Relaxed crystal structures

CaSeO4·2H2O (C2/c), relaxed in r2SCAN+rVV10:
{"group": "C2/c", "cell": {"a": 6.472, "b": 15.384, "c": 5.78, "beta": 116.8}, "sites": [["Ca", "4e", 0, 0.1678, 0.25], ["H", "8f", 0.2446, 0.0038, 0.574], ["H", "8f", 0.2442, 0.4154, 0.2576], ["Se", "4e", 0, 0.6707, 0.25], ["O", "8f", 0.0999, 0.2691, 0.5883], ["O", "8f", 0.2227, 0.0666, 0.567], ["O", "8f", 0.2254, 0.3882, 0.9417]]}

CaSO4 (Cmcm), relaxed in r2SCAN+rVV10:
{"group": "Cmcm", "cell": {"a": 6.959, "b": 6.174, "c": 6.974}, "sites": [["Ca", "4c", 0, 0.6481, 0.25], ["S", "4c", 0, 0.151, 0.25], ["O", "8g", 0.1713, 0.0092, 0.25], ["O", "8f", 0, 0.2949, 0.0804]]}

Ca2ZnSi2O7 (P-421m), relaxed in r2SCAN+rVV10:
{"group": "P-42_1m", "cell": {"a": 7.782, "c": 4.97}, "sites": [["Ca", "4e", 0.3327, 0.1673, 0.5036], ["Zn", "2a", 0, 0, 0], ["Si", "4e", 0.1413, 0.3587, 0.9337], ["O", "2c", 0.5, 0, 0.1839], ["O", "4e", 0.1415, 0.3585, 0.2551], ["O", "8f", 0.0822, 0.1848, 0.778]]}

Ca2ZnGe2O7 (P-421m), relaxed in r2SCAN+rVV10:
{"group": "P-42_1m", "cell": {"a": 7.925, "c": 5.133}, "sites": [["Ca", "4e", 0.3344, 0.1656, 0.5075], ["Zn", "2a", 0, 0, 0], ["Ge", "4e", 0.1455, 0.3545, 0.9431], ["O", "2c", 0.5, 0, 0.2016], ["O", "4e", 0.1396, 0.3604, 0.2778], ["O", "8f", 0.0859, 0.1728, 0.7727]]}

CaAl4O7 (C2/c), relaxed in r2SCAN+rVV10:
{"group": "C2/c", "cell": {"a": 12.816, "b": 8.854, "c": 5.437, "beta": 106.45}, "sites": [["Ca", "4e", 0, 0.806, 0.25], ["Al", "8f", 0.163, 0.0863, 0.3038], ["Al", "8f", 0.1204, 0.4406, 0.2438], ["O", "4e", 0, 0.5325, 0.25], ["O", "8f", 0.1151, 0.0539, 0.5696], ["O", "8f", 0.1185, 0.255, 0.1474], ["O", "8f", 0.1928, 0.4426, 0.5808]]}

Ca2SiB2O7 (P-421m), relaxed in r2SCAN+rVV10:
{"group": "P-42_1m", "cell": {"a": 7.088, "c": 4.788}, "sites": [["Ca", "4e", 0.3399, 0.1601, 0.5106], ["Si", "2a", 0, 0, 0], ["B", "4e", 0.1331, 0.3669, 0.9615], ["O", "2c", 0.5, 0, 0.1588], ["O", "4e", 0.1445, 0.3555, 0.2493], ["O", "8f", 0.0787, 0.1762, 0.8117]]}
